Relaxed surfaces of MgAs2O6 (P-31m)

Miller indices refer to the conventional cell with roughly a = 4.8 Å, c = 4.5 Å. A slab's termination, or an adsorbate's site, needn't be the most stable one. Unless it was free, the lattice is the bulk crystal's, which may come from another functional.

A (10-11) slab with CO added as an adsorbate (12 As, 1 C, 6 Mg and 37 O atoms), relaxed in r2SCAN with the first 18 atoms held:
56
Lattice="2.3857 6.1426 0 -7.1572 6.1426 0 0 0 22.6335" pbc="T T F"
O -3.335 6.038 5.935
O 1.437 6.039 5.935
O -1.776 2.39 6.085
O -4.161 8.533 6.085
O -5.632 5.368 6.622
O -0.861 5.366 6.622
As -4.67 7.039 6.644
As 0.101 7.039 6.644
Mg -0.173 3.322 7.049
Mg -2.558 9.462 7.05
O -6.319 7.582 7.182
O -1.548 7.581 7.182
As -2.375 5.924 7.427
As -4.76 12.068 7.428
O -3.044 4.26 7.833
O -5.429 10.403 7.832
O -3.88 6.787 8.203
O 0.891 6.788 8.203
O -0.882 3.268 8.979
O -3.267 9.414 8.985
O -6.48 5.776 9.148
O -1.708 5.774 9.146
As -2.402 4.125 9.535
As -4.786 10.271 9.541
O -5.652 8.668 9.805
O -0.884 8.67 9.809
Mg -4.778 6.729 10.062
Mg -0.006 6.729 10.058
O -3.907 4.791 10.325
O 0.862 4.788 10.322
As -0.001 3.186 10.591
As -2.391 9.336 10.6
O -0.69 1.536 10.978
O -3.075 7.681 10.981
O -1.52 4.044 11.147
O -3.912 10.184 11.162
O -5.669 6.664 11.927
O -0.894 6.668 11.92
O 0.641 3.049 12.294
O -1.741 9.192 12.301
As -0.019 1.387 12.692
As -2.401 7.52 12.69
O -3.219 5.866 12.923
O 1.537 5.882 12.936
Mg -2.231 3.991 13.07
Mg -4.63 10.133 13.153
O -1.532 1.95 13.508
As -4.866 6.417 13.48
As -0.106 6.424 13.478
O -3.911 8.063 13.515
O -0.619 4.931 14.049
O -5.35 4.932 14.071
O -6.221 7.407 14.19
O -1.443 7.414 14.189
C -5.523 9.93 15.304
O 1.296 3.696 16.37

A (10-11) slab with H2O added as an adsorbate (12 As, 2 H, 6 Mg and 37 O atoms), relaxed in r2SCAN with the first 18 atoms held:
57
Lattice="2.3857 6.1426 0 -7.1572 6.1426 0 0 0 22.6335" pbc="T T F"
O -3.335 6.038 5.935
O 1.437 6.039 5.935
O -1.776 2.39 6.085
O -4.161 8.533 6.085
O -5.632 5.368 6.622
O -0.861 5.366 6.622
As -4.67 7.039 6.644
As 0.101 7.039 6.644
Mg -0.173 3.322 7.049
Mg -2.558 9.462 7.05
O -6.319 7.582 7.182
O -1.548 7.581 7.182
As -2.375 5.924 7.427
As -4.76 12.068 7.428
O -3.044 4.26 7.833
O -5.429 10.403 7.832
O -3.88 6.787 8.203
O 0.891 6.788 8.203
O -0.884 3.275 8.984
O -3.269 9.409 8.979
O -6.48 5.773 9.146
O -1.709 5.777 9.149
As -2.403 4.13 9.548
As -4.789 10.267 9.534
O -5.658 8.672 9.808
O -0.881 8.667 9.805
Mg -4.776 6.727 10.052
Mg -0.007 6.73 10.059
O -3.913 4.786 10.322
O 0.864 4.794 10.322
As -0.01 3.2 10.596
As -2.388 9.325 10.59
O -0.686 1.542 10.977
O -3.078 7.668 10.969
O -3.909 10.183 11.146
O -1.526 4.041 11.17
O -5.654 6.67 11.918
O -0.891 6.658 11.929
O 0.645 3.051 12.298
O -1.756 9.182 12.29
As -0.009 1.377 12.678
As -2.398 7.522 12.678
O -3.237 5.885 12.935
O 1.574 5.871 12.895
Mg -4.641 10.137 13.055
Mg -2.18 4.01 13.258
O -1.517 1.907 13.521
As -0.069 6.417 13.476
As -4.867 6.452 13.476
O -3.907 8.1 13.508
O -0.504 4.933 14.086
O -5.406 4.959 14.063
O -6.209 7.427 14.181
O -1.453 7.373 14.188
H -4.122 4.182 14.794
O -3.234 3.778 14.974
H -1.037 8.973 15.077

A (10-11) slab (12 As, 6 Mg and 36 O atoms), relaxed in r2SCAN with the first 18 atoms held:
54
Lattice="2.3857 6.1426 0 -7.1572 6.1426 0 0 0 22.6335" pbc="T T F"
O -3.335 6.038 5.935
O 1.437 6.039 5.935
O -1.776 2.39 6.085
O -4.161 8.533 6.085
O -5.632 5.368 6.622
O -0.861 5.366 6.622
As -4.67 7.039 6.644
As 0.101 7.039 6.644
Mg -0.173 3.322 7.049
Mg -2.558 9.462 7.05
O -6.319 7.582 7.182
O -1.548 7.581 7.182
As -2.375 5.924 7.427
As -4.76 12.068 7.428
O -3.044 4.26 7.833
O -5.429 10.403 7.832
O -3.88 6.787 8.203
O 0.891 6.788 8.203
O -0.879 3.268 8.982
O -3.265 9.411 8.983
O -6.479 5.775 9.147
O -1.708 5.774 9.146
As -2.4 4.126 9.536
As -4.785 10.269 9.536
O -5.652 8.668 9.808
O -0.88 8.668 9.808
Mg -4.777 6.728 10.066
Mg -0.007 6.728 10.067
O -3.905 4.789 10.325
O 0.866 4.789 10.324
As 0 3.188 10.596
As -2.386 9.331 10.597
O -0.692 1.54 10.987
O -3.078 7.682 10.986
O -3.907 10.189 11.15
O -1.52 4.046 11.15
O -5.676 6.669 11.929
O -0.905 6.669 11.929
O 0.644 3.055 12.301
O -1.743 9.197 12.301
As -0.024 1.39 12.704
As -2.411 7.533 12.705
O 1.535 5.877 12.95
O -3.237 5.876 12.951
Mg -2.226 3.997 13.083
Mg -4.615 10.136 13.082
O -1.538 1.948 13.511
As -4.887 6.417 13.488
As -0.114 6.419 13.488
O -3.925 8.089 13.51
O -5.397 4.924 14.047
O -0.623 4.926 14.049
O -6.222 7.419 14.197
O -1.45 7.419 14.197
